Relaxed surfaces of Ca2CuAl (Fm-3m)

Miller indices refer to the conventional cell with roughly a = 7.3 Å. A slab's termination, or an adsorbate's site, needn't be the most stable one. Unless it was free, the lattice is the bulk crystal's, which may come from another functional.

A (110) slab (12 Al, 24 Ca and 12 Cu atoms), relaxed in r2SCAN+rVV10 with the first 16 atoms held:
48
Lattice="7.2591 0 0 0 10.266 0 0 0 27.8524" pbc="T T F"
Cu 0 0 12.643
Al 3.63 0 12.643
Ca 1.815 2.566 12.643
Ca 5.444 2.566 12.643
Cu 0 5.133 12.643
Al 3.63 5.133 12.643
Ca 1.815 7.699 12.643
Ca 5.444 7.699 12.643
Ca 1.815 0 15.209
Ca 5.444 0 15.209
Al 0 2.566 15.209
Cu 3.63 2.566 15.209
Ca 1.815 5.133 15.209
Ca 5.444 5.133 15.209
Al 0 7.699 15.209
Cu 3.63 7.699 15.209
Ca 5.369 1.227 6.952
Ca 1.89 6.36 6.952
Ca 1.79 2.223 7.304
Ca 5.47 7.356 7.304
Al 4.359 4.134 7.628
Al 2.9 9.267 7.628
Cu 6.829 4.407 7.811
Cu 0.43 9.54 7.811
Al 6.724 2.581 9.501
Al 0.535 7.714 9.501
Cu 4.186 2.568 9.582
Cu 3.073 7.701 9.582
Ca 1.882 4.807 10.003
Ca 5.378 9.94 10.003
Ca 1.744 0.29 10.188
Ca 5.515 5.423 10.188
Ca 1.906 2.839 17.655
Ca 5.353 7.972 17.655
Ca 5.514 2.196 17.85
Ca 1.745 7.329 17.85
Cu 6.751 5.069 18.196
Cu 0.508 10.202 18.196
Al 4.224 5.108 18.426
Al 3.035 10.241 18.426
Cu 3.251 1.872 20.021
Cu 4.009 7.005 20.021
Al 0.787 1.449 20.177
Al 6.472 6.582 20.177
Ca 1.862 4.747 20.542
Ca 5.397 9.88 20.542
Ca 5.591 3.656 20.944
Ca 1.668 8.789 20.944
